Relaxed structures from a DFT study of In on Si's site in SiC (P63mc)

They can include metastable forms and reference structures, such as a clean host or a free molecule. Learned potentials proposed many of the starting structures, and made any amorphous part.

A periodic cell (C200InSi199, net moment 1 μB), relaxed in DD-r2SCAN (15.1% exact exchange):
400
Lattice="15.3472 0 0 -7.6736 13.291 0 0 0 20.0951" pbc="T T T"
Si -0.001 -0.001 -0.001
Si 6.139 5.317 -0.001
Si 9.207 5.317 -0.001
Si 4.605 7.975 -0.001
Si 7.673 7.975 -0.001
Si 10.741 7.975 -0.001
Si -6.14 10.632 -0.001
Si 6.139 10.632 -0.001
C -0.001 -0.001 1.882
C 6.139 -0.001 1.879
C 9.207 -0.001 1.879
C 1.537 2.656 1.88
C 4.61 2.659 1.873
C 7.673 2.659 1.879
C 10.736 2.659 1.873
C 13.809 2.656 1.879
C -0.001 5.317 1.88
C 3.071 5.316 1.881
C 6.139 5.317 1.883
C 9.207 5.317 1.883
C 12.275 5.316 1.881
C -1.539 7.977 1.875
C 1.538 7.977 1.875
C 4.604 7.975 1.883
C 7.673 7.975 1.884
C 10.741 7.975 1.883
C -6.14 10.632 1.883
C -3.071 10.631 1.88
C -0.001 10.632 1.88
C 3.069 10.631 1.88
C 6.138 10.632 1.883
C -4.603 13.285 1.873
C 4.602 13.285 1.873
Si -0.001 1.771 2.51
Si 3.081 1.765 2.493
Si 6.141 1.771 2.507
Si 9.205 1.771 2.507
Si 12.265 1.765 2.493
Si -1.539 4.428 2.504
Si 1.538 4.428 2.504
Si 4.605 4.429 2.509
Si 7.673 4.429 2.511
Si 10.741 4.429 2.509
Si -3.072 7.088 2.509
Si -0.001 7.097 2.489
Si 3.07 7.088 2.509
Si 6.139 7.088 2.512
Si 9.207 7.088 2.512
Si -4.605 9.747 2.511
Si -1.536 9.748 2.506
Si 1.535 9.748 2.506
Si 4.604 9.747 2.511
Si 7.673 9.747 2.512
Si -6.139 12.405 2.51
Si -3.068 12.403 2.506
Si -0.001 12.404 2.508
Si 3.067 12.403 2.506
Si 6.138 12.405 2.51
C -0.001 1.774 4.4
C 3.095 1.758 4.365
C 6.144 1.769 4.395
C 9.202 1.769 4.395
C 12.251 1.758 4.365
C -1.54 4.428 4.395
C 1.538 4.428 4.395
C 4.605 4.428 4.401
C 7.673 4.429 4.401
C 10.741 4.428 4.401
C -3.071 7.089 4.401
C -0.001 7.115 4.372
C 3.07 7.089 4.401
C 6.139 7.088 4.403
C 9.207 7.088 4.403
C -4.605 9.747 4.402
C -1.536 9.749 4.397
C 1.535 9.749 4.397
C 4.604 9.747 4.402
C 7.673 9.748 4.403
C -6.138 12.406 4.401
C -3.065 12.4 4.396
C -0.001 12.402 4.398
C 3.064 12.4 4.396
C 6.137 12.406 4.401
Si -0.001 0.005 5.023
Si 1.568 2.638 4.993
Si 13.778 2.638 4.993
Si 4.613 2.652 5.017
Si 7.673 2.656 5.022
Si 10.733 2.652 5.017
Si -0.001 5.334 4.967
Si 3.071 5.315 5.022
Si 6.139 5.315 5.023
Si 9.207 5.315 5.023
Si 12.275 5.315 5.022
Si -1.539 7.98 5.014
Si 1.538 7.98 5.014
Si 4.605 7.975 5.023
Si 7.673 7.976 5.023
Si 10.741 7.975 5.023
Si -6.14 10.635 5.023
Si -3.07 10.632 5.02
Si -0.001 10.633 5.02
Si 3.069 10.632 5.02
Si 6.138 10.635 5.023
Si -4.597 13.287 5.014
Si -1.533 13.289 5.019
Si 1.532 13.289 5.019
Si 4.596 13.287 5.014
C 1.73 2.568 6.819
C 13.616 2.568 6.819
C -0.001 5.582 6.805
C -0.001 0.01 6.909
C 4.648 2.655 6.903
C 7.673 2.657 6.906
C 10.698 2.655 6.903
C 3.076 5.314 6.909
C 6.142 5.317 6.908
C 9.204 5.317 6.908
C 12.27 5.314 6.909
C -1.546 8.004 6.901
C 1.544 8.004 6.901
C 4.607 7.976 6.909
C 7.673 7.977 6.908
C 10.739 7.976 6.909
C -6.14 10.634 6.908
C -3.067 10.632 6.905
C -0.001 10.634 6.905
C 3.066 10.632 6.905
C 6.139 10.634 6.908
C -4.581 13.267 6.902
C -1.529 13.286 6.904
C 1.528 13.286 6.904
C 4.58 13.267 6.901
Si 1.566 0.869 7.529
Si 4.615 0.884 7.534
Si 7.673 0.886 7.534
Si 10.731 0.884 7.534
Si 13.781 0.869 7.529
Si 3.117 3.525 7.528
Si 6.154 3.543 7.536
Si 9.192 3.543 7.536
Si 12.229 3.525 7.528
Si -1.57 6.234 7.548
Si 1.569 6.234 7.548
Si 4.611 6.203 7.538
Si 7.673 6.206 7.537
Si 10.735 6.203 7.538
Si -3.083 8.87 7.541
Si -0.001 8.869 7.54
Si 3.082 8.87 7.541
Si 6.142 8.863 7.537
Si 9.204 8.863 7.537
Si -4.601 11.511 7.537
Si -1.534 11.519 7.536
Si 1.533 11.519 7.536
Si 4.6 11.511 7.537
Si 7.673 11.525 7.537
In 0 3.512 7.556
C 1.537 0.895 9.426
C 4.606 0.886 9.426
C 7.673 0.886 9.426
C 10.74 0.886 9.426
C 13.809 0.895 9.426
C 3.071 3.542 9.427
C 6.141 3.545 9.428
C 9.205 3.545 9.428
C 12.275 3.542 9.427
C -1.534 6.204 9.433
C 1.533 6.204 9.433
C 4.605 6.204 9.428
C 7.673 6.205 9.427
C 10.741 6.204 9.428
C -3.072 8.863 9.429
C -0.001 8.861 9.428
C 3.07 8.863 9.429
C 6.139 8.863 9.427
C 9.207 8.863 9.427
C -4.604 11.52 9.427
C -1.535 11.519 9.426
C 1.534 11.519 9.426
C 4.603 11.52 9.427
C 7.673 11.524 9.427
C 0 3.554 9.659
Si 0 0.009 10.045
Si 3.07 0.005 10.049
Si 6.139 0.001 10.048
Si 9.207 0.001 10.048
Si 12.276 0.005 10.049
Si 4.606 2.658 10.05
Si 7.673 2.659 10.05
Si 10.741 2.658 10.05
Si 3.071 5.313 10.05
Si 6.14 5.317 10.049
Si 9.206 5.317 10.049
Si 12.275 5.313 10.05
Si 4.606 7.976 10.05
Si 7.673 7.976 10.049
Si 10.74 7.976 10.05
Si -6.14 10.636 10.048
Si -3.07 10.636 10.05
Si -0.001 10.635 10.049
Si 3.069 10.636 10.05
Si 6.139 10.636 10.048
Si 1.545 2.661 10.097
Si 13.801 2.661 10.097
Si -0.001 5.327 10.104
Si -1.536 7.978 10.054
Si 1.535 7.978 10.054
C -0.001 0.004 11.932
C 3.071 0.001 11.935
C 6.139 0.001 11.932
C 9.207 0.001 11.932
C 12.275 0.001 11.935
C 4.606 2.658 11.936
C 7.673 2.658 11.933
C 10.74 2.658 11.936
C -3.07 5.317 11.935
C 3.069 5.317 11.935
C 6.139 5.317 11.933
C 9.208 5.317 11.933
C -4.605 7.976 11.933
C -1.535 7.979 11.937
C 1.534 7.979 11.937
C 4.604 7.976 11.933
C 7.673 7.976 11.932
C -6.14 10.635 11.932
C -3.07 10.634 11.933
C -0.001 10.634 11.933
C 3.069 10.634 11.933
C 6.139 10.635 11.932
C 1.552 2.651 11.973
C 13.794 2.651 11.973
C -0.001 5.341 11.977
Si 0 1.773 12.575
Si 3.078 1.769 12.58
Si 6.14 1.773 12.562
Si 9.206 1.773 12.562
Si 12.268 1.769 12.58
Si -1.537 4.433 12.577
Si 1.536 4.433 12.577
Si 4.604 4.43 12.563
Si 7.673 4.431 12.561
Si 10.742 4.43 12.562
Si -3.07 7.09 12.563
Si -0.001 7.102 12.583
Si 3.069 7.09 12.563
Si 6.139 7.089 12.561
Si 9.207 7.089 12.561
Si -4.605 9.749 12.561
Si -1.536 9.75 12.563
Si 1.535 9.75 12.563
Si 4.604 9.749 12.561
Si 7.673 9.749 12.56
Si -6.139 12.408 12.561
Si -3.07 12.406 12.561
Si 0 12.406 12.561
Si 3.069 12.406 12.561
Si 6.138 12.408 12.561
C 7.673 9.748 14.45
C 0 1.772 14.462
C 3.075 1.77 14.465
C 6.139 1.772 14.452
C 9.207 1.772 14.452
C 12.271 1.77 14.465
C -1.537 4.433 14.463
C 1.536 4.433 14.463
C 4.604 4.431 14.453
C 7.673 4.431 14.451
C 10.742 4.431 14.453
C -3.07 7.09 14.453
C -0.001 7.098 14.467
C 3.069 7.09 14.453
C 6.139 7.09 14.45
C 9.208 7.09 14.45
C -4.605 9.748 14.45
C -1.536 9.749 14.452
C 1.535 9.749 14.452
C 4.604 9.748 14.45
C -6.139 12.406 14.452
C -3.069 12.405 14.451
C 0 12.406 14.45
C 3.068 12.405 14.451
C 6.138 12.406 14.452
Si -0.001 0 15.075
Si 3.07 -0.001 15.076
Si 6.139 0 15.071
Si 9.207 0 15.071
Si 12.276 -0.001 15.076
Si 1.536 2.658 15.077
Si 4.607 2.659 15.076
Si 7.673 2.659 15.071
Si 10.74 2.659 15.076
Si 13.81 2.658 15.077
Si -3.071 5.318 15.076
Si -0.001 5.32 15.078
Si 3.07 5.318 15.076
Si 6.139 5.317 15.071
Si 9.207 5.317 15.071
Si -4.605 7.976 15.071
Si -1.537 7.979 15.077
Si 1.536 7.979 15.077
Si 4.604 7.976 15.071
Si 7.673 7.976 15.071
Si -6.14 10.634 15.071
Si -3.07 10.634 15.071
Si -0.001 10.634 15.072
Si 3.069 10.634 15.071
Si 6.139 10.634 15.071
C -0.001 -0.001 16.957
C 6.139 0 16.955
C 9.208 0 16.954
C -1.536 2.658 16.96
C 1.535 2.658 16.96
C 4.606 2.659 16.958
C 7.673 2.659 16.954
C 10.741 2.659 16.958
C -3.072 5.318 16.958
C -0.001 5.318 16.96
C 3.071 5.318 16.958
C 6.139 5.318 16.955
C 9.207 5.318 16.955
C -4.606 7.975 16.955
C -1.537 7.976 16.959
C 1.536 7.976 16.959
C 4.605 7.975 16.955
C 7.673 7.975 16.955
C -6.14 10.633 16.955
C -3.07 10.633 16.955
C -0.001 10.633 16.955
C 3.069 10.633 16.955
C 6.139 10.633 16.955
C -4.605 13.289 16.958
C 4.603 13.289 16.958
Si 1.534 0.885 17.585
Si 4.604 0.886 17.583
Si 7.673 0.887 17.582
Si 10.742 0.886 17.583
Si 13.812 0.885 17.585
Si -0.001 3.544 17.585
Si 3.07 3.545 17.585
Si 6.14 3.546 17.583
Si 9.206 3.546 17.583
Si 12.276 3.545 17.585
Si -1.536 6.203 17.585
Si 1.535 6.203 17.585
Si 4.605 6.204 17.584
Si 7.673 6.204 17.583
Si 10.741 6.204 17.584
Si -3.072 8.862 17.583
Si -0.001 8.862 17.583
Si 3.071 8.862 17.583
Si 6.139 8.861 17.583
Si 9.207 8.861 17.583
Si -4.605 11.518 17.583
Si -1.536 11.519 17.582
Si 1.535 11.519 17.582
Si 4.604 11.518 17.583
Si 7.673 11.518 17.584
C 1.534 0.885 19.473
C 4.604 0.886 19.471
C 7.673 0.886 19.471
C 10.742 0.886 19.471
C 13.812 0.885 19.473
C -0.001 3.544 19.474
C 3.07 3.545 19.473
C 6.14 3.546 19.471
C 9.206 3.546 19.471
C 12.276 3.545 19.473
C -1.536 6.202 19.474
C 1.535 6.202 19.474
C 4.605 6.203 19.474
C 7.673 6.204 19.473
C 10.741 6.203 19.474
C -3.072 8.861 19.472
C -0.001 8.861 19.472
C 3.071 8.861 19.472
C 6.139 8.861 19.474
C 9.207 8.861 19.473
C -4.605 11.516 19.471
C -1.536 11.518 19.472
C 1.534 11.518 19.472
C 4.604 11.516 19.471
C 7.673 11.518 19.474
Si 6.139 0 20.091
Si 9.207 0 20.091
Si 1.535 2.657 20.092
Si 4.607 2.659 20.089
Si 7.673 2.659 20.092
Si 10.739 2.659 20.089
Si 13.811 2.657 20.092
Si -0.001 5.316 20.091
Si 3.07 5.316 20.092
Si 12.275 5.316 20.092
Si -1.538 7.975 20.088
Si 1.537 7.975 20.088
Si -3.071 10.632 20.092
Si -0.001 10.633 20.091
Si 3.07 10.632 20.092
Si -4.604 13.288 20.089
Si 4.603 13.288 20.089

A periodic cell (C200InSi199, charge -1), relaxed in DD-r2SCAN (15.1% exact exchange):
400
Lattice="15.3472 0 0 -7.6736 13.291 0 0 0 20.0951" pbc="T T T"
Si 0 0 0.002
Si 6.139 0.001 -0.002
Si 12.278 0 0.002
Si -1.535 2.658 0.002
Si 1.535 2.658 0.001
Si 4.604 2.659 0
Si 7.673 2.659 0
Si 10.743 2.658 0.001
Si 3.07 5.317 0
Si 6.139 5.317 0.001
Si 9.207 5.317 0
Si -4.605 7.974 -0.002
Si 1.535 7.974 -0.002
Si 4.604 7.974 0
Si 7.673 7.974 0
Si 6.139 10.633 0.001
C 0.002 -0.001 1.882
C 3.075 0.002 1.874
C 6.139 0.001 1.88
C 9.203 0.002 1.874
C 12.275 -0.001 1.882
C -1.535 2.661 1.882
C 1.535 2.659 1.882
C 4.604 2.659 1.883
C 7.673 2.659 1.883
C 10.742 2.659 1.882
C 0.004 5.32 1.874
C 3.07 5.317 1.883
C 6.139 5.317 1.884
C 9.208 5.317 1.883
C 12.273 5.32 1.874
C -4.605 7.974 1.88
C -1.535 7.975 1.879
C 1.535 7.974 1.88
C 4.604 7.974 1.883
C 7.673 7.974 1.883
C -3.069 10.633 1.879
C -0.001 10.633 1.879
C 3.068 10.628 1.874
C 6.139 10.633 1.882
C 9.209 10.628 1.874
Si -0.001 1.772 2.517
Si 3.069 1.772 2.513
Si 6.139 1.772 2.513
Si 9.209 1.772 2.513
Si 12.278 1.772 2.517
Si -1.535 4.442 2.499
Si 1.533 4.43 2.513
Si 4.604 4.43 2.514
Si 7.674 4.43 2.514
Si 10.744 4.43 2.513
Si -3.07 7.09 2.509
Si 0 7.09 2.509
Si 3.069 7.089 2.513
Si 6.139 7.089 2.514
Si 9.208 7.089 2.513
Si -4.604 9.746 2.509
Si -1.535 9.747 2.509
Si 1.534 9.746 2.509
Si 4.603 9.748 2.513
Si 7.674 9.748 2.513
Si -6.129 12.4 2.499
Si -3.068 12.405 2.509
Si -0.002 12.405 2.509
Si 3.059 12.4 2.499
Si 6.139 12.405 2.517
C -0.001 1.772 4.402
C 3.07 1.771 4.401
C 6.139 1.772 4.402
C 9.207 1.771 4.401
C 12.278 1.772 4.402
C 1.534 4.432 4.401
C 4.604 4.43 4.403
C 7.673 4.43 4.403
C 10.743 4.432 4.401
C -1.535 4.459 4.367
C -3.071 7.095 4.396
C 0.001 7.095 4.396
C 3.069 7.089 4.402
C 6.139 7.089 4.403
C 9.208 7.089 4.402
C -4.6 9.743 4.396
C -1.535 9.747 4.397
C 1.53 9.743 4.396
C 4.602 9.747 4.401
C 7.675 9.747 4.401
C -6.115 12.391 4.367
C -3.064 12.403 4.396
C -0.006 12.403 4.396
C 3.045 12.391 4.367
C 6.139 12.406 4.402
Si 6.139 -0.001 5.023
Si -1.535 2.694 5.01
Si 1.53 2.656 5.028
Si 4.603 2.657 5.025
Si 7.674 2.657 5.025
Si 10.747 2.656 5.028
Si -3.069 5.325 5.02
Si -0.002 5.325 5.02
Si 3.067 5.316 5.025
Si 6.139 5.317 5.024
Si 9.21 5.316 5.025
Si -4.603 7.976 5.023
Si -1.535 7.977 5.02
Si 1.533 7.976 5.023
Si 4.603 7.977 5.025
Si 7.674 7.977 5.025
Si -6.132 10.63 5.02
Si -3.068 10.632 5.02
Si -0.002 10.632 5.02
Si 3.062 10.63 5.02
Si 6.139 10.638 5.028
Si -7.643 13.273 5.01
Si -4.598 13.286 5.02
Si 1.528 13.286 5.02
Si 4.573 13.273 5.01
C -1.535 2.878 6.828
C -7.483 13.181 6.828
C 4.413 13.181 6.828
C 6.139 0 6.906
C 1.532 2.657 6.91
C 4.606 2.659 6.908
C 7.672 2.659 6.908
C 10.745 2.657 6.91
C 3.071 5.318 6.908
C 6.139 5.317 6.908
C 9.206 5.318 6.908
C -3.087 5.353 6.904
C 0.017 5.353 6.904
C -4.604 7.975 6.906
C -1.535 7.981 6.904
C 1.534 7.975 6.906
C 4.604 7.973 6.908
C 7.673 7.973 6.908
C -6.116 10.599 6.904
C -3.065 10.63 6.904
C -0.005 10.63 6.904
C 3.046 10.599 6.904
C 6.139 10.635 6.91
C -4.564 13.288 6.904
C 1.494 13.288 6.904
Si 1.566 0.864 7.523
Si 4.616 0.884 7.534
Si 7.662 0.884 7.534
Si 10.711 0.864 7.523
In 13.812 0.886 7.544
Si 3.065 3.542 7.535
Si 6.139 3.545 7.535
Si 9.212 3.542 7.535
Si -0.004 3.583 7.523
Si 12.281 3.583 7.523
Si -1.535 6.21 7.531
Si 1.539 6.214 7.534
Si 4.605 6.202 7.535
Si 7.672 6.202 7.535
Si 10.739 6.214 7.534
Si -3.07 8.861 7.533
Si -0.001 8.861 7.533
Si 3.061 8.852 7.534
Si 6.139 8.866 7.535
Si 9.216 8.852 7.534
Si -4.598 11.515 7.531
Si -1.535 11.519 7.533
Si 1.528 11.515 7.531
Si 4.569 11.503 7.523
Si 7.708 11.503 7.523
C 1.534 0.882 9.426
C 4.605 0.886 9.427
C 7.672 0.886 9.427
C 10.744 0.882 9.426
C -0.005 3.546 9.426
C 3.069 3.544 9.427
C 6.139 3.545 9.427
C 9.208 3.544 9.427
C 12.282 3.546 9.426
C -1.535 6.205 9.425
C 1.535 6.204 9.427
C 4.604 6.203 9.427
C 7.673 6.203 9.427
C 10.742 6.204 9.427
C -3.07 8.861 9.425
C 0 8.861 9.425
C 3.068 8.86 9.427
C 6.139 8.861 9.427
C 9.209 8.86 9.427
C -4.603 11.518 9.425
C -1.535 11.519 9.425
C 1.533 11.518 9.425
C 4.6 11.522 9.426
C 7.677 11.522 9.426
C 13.812 0.886 9.666
Si 3.066 0 10.046
Si 6.139 0 10.047
Si 9.211 0 10.046
Si 1.528 2.655 10.04
Si 4.603 2.658 10.045
Si 7.675 2.658 10.045
Si 10.749 2.655 10.04
Si -3.068 5.314 10.046
Si -0.002 5.314 10.046
Si 3.068 5.316 10.045
Si 6.139 5.317 10.046
Si 9.209 5.316 10.045
Si -4.605 7.975 10.047
Si -1.535 7.974 10.045
Si 1.535 7.975 10.047
Si 4.604 7.976 10.045
Si 7.673 7.976 10.045
Si -6.141 10.636 10.046
Si -3.07 10.633 10.045
Si 0 10.633 10.045
Si 3.071 10.636 10.046
Si 6.139 10.64 10.04
Si 0.002 -0.001 10.092
Si 12.275 -0.001 10.092
Si -1.535 2.661 10.092
C 6.139 0 11.933
C 1.533 2.658 11.932
C 4.604 2.658 11.932
C 7.674 2.658 11.932
C 10.744 2.658 11.932
C -3.069 5.32 11.935
C -0.001 5.32 11.935
C 3.069 5.316 11.932
C 6.139 5.317 11.931
C 9.208 5.316 11.932
C -4.604 7.975 11.933
C -1.535 7.975 11.932
C 1.534 7.975 11.933
C 4.604 7.975 11.932
C 7.673 7.975 11.932
C -6.136 10.632 11.935
C -3.069 10.633 11.932
C -0.001 10.633 11.932
C 3.066 10.632 11.935
C 6.139 10.635 11.932
C -4.602 13.289 11.935
C 1.532 13.289 11.935
C -1.535 2.681 11.974
C -7.655 13.28 11.974
C 4.585 13.28 11.974
Si 0 1.772 12.572
Si 3.067 1.771 12.558
Si 6.139 1.772 12.558
Si 9.21 1.771 12.558
Si 12.277 1.772 12.572
Si -1.535 4.44 12.578
Si 1.533 4.429 12.558
Si 4.603 4.43 12.558
Si 7.674 4.43 12.558
Si 10.744 4.429 12.558
Si -3.07 7.089 12.559
Si 0 7.089 12.559
Si 3.069 7.089 12.558
Si 6.139 7.089 12.558
Si 9.208 7.089 12.558
Si -4.604 9.746 12.559
Si -1.535 9.747 12.558
Si 1.534 9.746 12.559
Si 4.604 9.749 12.558
Si 7.673 9.749 12.558
Si -6.131 12.4 12.578
Si -3.069 12.405 12.559
Si -0.001 12.405 12.559
Si 3.061 12.4 12.578
Si 6.139 12.405 12.572
C 6.139 1.772 14.45
C 4.604 4.431 14.449
C 7.673 4.431 14.449
C 3.069 7.089 14.45
C 6.139 7.089 14.449
C 9.208 7.089 14.45
C -1.535 9.747 14.45
C 0.001 1.773 14.462
C 3.069 1.772 14.451
C 9.208 1.772 14.451
C 12.276 1.773 14.462
C -1.535 4.439 14.465
C 1.534 4.431 14.451
C 10.743 4.431 14.451
C -3.07 7.09 14.451
C 0 7.09 14.451
C -4.604 9.746 14.451
C 1.534 9.746 14.451
C 4.603 9.747 14.451
C 7.674 9.747 14.451
C -6.132 12.401 14.465
C -3.069 12.405 14.451
C -0.001 12.405 14.451
C 3.062 12.401 14.465
C 6.139 12.403 14.462
Si 0.002 -0.001 15.076
Si 3.072 0 15.075
Si 6.139 0 15.07
Si 9.205 0 15.075
Si 12.275 -0.001 15.076
Si -1.535 2.661 15.076
Si 1.535 2.659 15.074
Si 4.604 2.658 15.07
Si 7.674 2.658 15.07
Si 10.742 2.659 15.074
Si -3.071 5.319 15.075
Si 0.001 5.319 15.075
Si 3.069 5.316 15.07
Si 6.139 5.317 15.069
Si 9.208 5.316 15.07
Si -4.604 7.975 15.07
Si -1.535 7.975 15.07
Si 1.534 7.975 15.07
Si 4.604 7.975 15.07
Si 7.673 7.975 15.07
Si -6.137 10.631 15.075
Si -3.069 10.633 15.07
Si -0.001 10.633 15.07
Si 3.068 10.631 15.075
Si 6.139 10.632 15.074
C 0 0 16.96
C 3.071 0.001 16.958
C 6.139 0.001 16.954
C 9.206 0.001 16.958
C 12.277 0 16.96
C -1.535 2.659 16.959
C 1.536 2.659 16.958
C 4.604 2.659 16.954
C 7.673 2.659 16.954
C 10.741 2.659 16.958
C -3.072 5.318 16.958
C 0.002 5.318 16.958
C 3.07 5.317 16.954
C 6.139 5.317 16.954
C 9.207 5.317 16.954
C -4.605 7.975 16.954
C -1.535 7.975 16.954
C 1.535 7.975 16.954
C 4.604 7.974 16.954
C 7.673 7.974 16.954
C -6.139 10.631 16.958
C -3.069 10.633 16.954
C 0 10.633 16.954
C 3.069 10.631 16.958
C 6.139 10.631 16.958
Si 1.535 0.887 17.586
Si 4.605 0.888 17.583
Si 7.672 0.888 17.583
Si 10.742 0.887 17.586
Si 13.812 0.886 17.586
Si 0 3.545 17.586
Si 3.07 3.545 17.584
Si 6.139 3.545 17.583
Si 9.207 3.545 17.584
Si 12.277 3.545 17.586
Si -1.535 6.203 17.583
Si 1.536 6.203 17.583
Si 4.604 6.202 17.583
Si 7.673 6.202 17.583
Si 10.741 6.203 17.583
Si -3.07 8.861 17.582
Si 0 8.861 17.582
Si 3.07 8.859 17.583
Si 6.139 8.86 17.584
Si 9.208 8.859 17.583
Si -4.604 11.519 17.583
Si -1.535 11.52 17.582
Si 1.534 11.519 17.583
Si 4.604 11.519 17.586
Si 7.673 11.519 17.586
C 1.535 0.887 19.473
C 4.606 0.888 19.471
C 7.672 0.888 19.471
C 10.742 0.887 19.473
C 13.812 0.886 19.474
C 0 3.545 19.473
C 3.07 3.545 19.474
C 6.139 3.545 19.473
C 9.207 3.545 19.474
C 12.277 3.545 19.473
C -1.535 6.203 19.471
C 1.537 6.203 19.471
C 4.604 6.202 19.473
C 7.673 6.202 19.473
C 10.74 6.203 19.471
C -3.07 8.861 19.471
C 0 8.861 19.471
C 3.07 8.858 19.471
C 6.139 8.86 19.474
C 9.207 8.858 19.471
C -4.604 11.519 19.471
C -1.535 11.52 19.471
C 1.534 11.519 19.471
C 4.604 11.518 19.473
C 7.673 11.518 19.473
Si 3.071 0.002 20.091
Si 9.206 0.002 20.091
Si 0.002 5.318 20.091
Si 12.275 5.318 20.091
Si -1.535 7.975 20.093
Si -3.07 10.633 20.093
Si 0 10.633 20.093
Si 3.069 10.63 20.091
Si 9.208 10.63 20.091
